Relaxed structures: Na2ZnSiSe4

Hydrostatic pressure was applied to Na2ZnSiSe4. The atoms and the lattice relaxed at each pressure.

Na2ZnSiSe4 (I-4), at 2 GPa, relaxed in HSE06 (VASP):
{"group": "I-4", "cell": {"a": 6.622, "c": 8.835}, "sites": [["Na", "2a", 0, 0, 0], ["Na", "2d", 0, 0.5, 0.75], ["Se", "8g", 0.1866, 0.2718, 0.3787], ["Si", "2c", 0, 0.5, 0.25], ["Zn", "2b", 0, 0, 0.5]]}

Na2ZnSiSe4 (I-4), at 2 GPa, relaxed in r2SCAN (VASP):
{"group": "I-4", "cell": {"a": 6.643, "c": 8.655}, "sites": [["Na", "2a", 0, 0, 0], ["Na", "2d", 0, 0.5, 0.75], ["Se", "8g", 0.1871, 0.2709, 0.3802], ["Si", "2c", 0, 0.5, 0.25], ["Zn", "2b", 0, 0, 0.5]]}

Na2ZnSiSe4 (I-4), at 4 GPa, relaxed in HSE06 (VASP):
{"group": "I-4", "cell": {"a": 6.659, "c": 8.221}, "sites": [["Na", "2a", 0, 0, 0], ["Na", "2d", 0, 0.5, 0.75], ["Se", "8g", 0.1885, 0.2732, 0.3831], ["Si", "2c", 0, 0.5, 0.25], ["Zn", "2b", 0, 0, 0.5]]}

Na2ZnSiSe4 (I-4), at 4 GPa, relaxed in PBEsol (GPAW):
{"group": "I-4", "cell": {"a": 6.706, "c": 7.838}, "sites": [["Na", "2a", 0, 0, 0], ["Na", "2d", 0, 0.5, 0.75], ["Se", "8g", 0.189, 0.2715, 0.3872], ["Si", "2c", 0, 0.5, 0.25], ["Zn", "2b", 0, 0, 0.5]]}

Na2ZnSiSe4 (I-4), at 4 GPa, relaxed in r2SCAN (VASP):
{"group": "I-4", "cell": {"a": 6.66, "c": 8.14}, "sites": [["Na", "2a", 0, 0, 0], ["Na", "2d", 0, 0.5, 0.75], ["Se", "8g", 0.1892, 0.2719, 0.3836], ["Si", "2c", 0, 0.5, 0.25], ["Zn", "2b", 0, 0, 0.5]]}

Na2ZnSiSe4 (I-4), at 6 GPa, relaxed in HSE06 (VASP):
{"group": "I-4", "cell": {"a": 6.664, "c": 7.825}, "sites": [["Na", "2a", 0, 0, 0], ["Na", "2d", 0, 0.5, 0.75], ["Se", "8g", 0.1902, 0.2741, 0.3863], ["Si", "2c", 0, 0.5, 0.25], ["Zn", "2b", 0, 0, 0.5]]}

Na2ZnSiSe4 (I-4), at 6 GPa, relaxed in PBEsol (GPAW):
{"group": "I-4", "cell": {"a": 6.691, "c": 7.53}, "sites": [["Na", "2a", 0, 0, 0], ["Na", "2d", 0, 0.5, 0.75], ["Se", "8g", 0.191, 0.2718, 0.3896], ["Si", "2c", 0, 0.5, 0.25], ["Zn", "2b", 0, 0, 0.5]]}

Na2ZnSiSe4 (I-4), at 6 GPa, relaxed in r2SCAN (VASP):
{"group": "I-4", "cell": {"a": 6.652, "c": 7.809}, "sites": [["Na", "2a", 0, 0, 0], ["Na", "2d", 0, 0.5, 0.75], ["Se", "8g", 0.1911, 0.2724, 0.3859], ["Si", "2c", 0, 0.5, 0.25], ["Zn", "2b", 0, 0, 0.5]]}
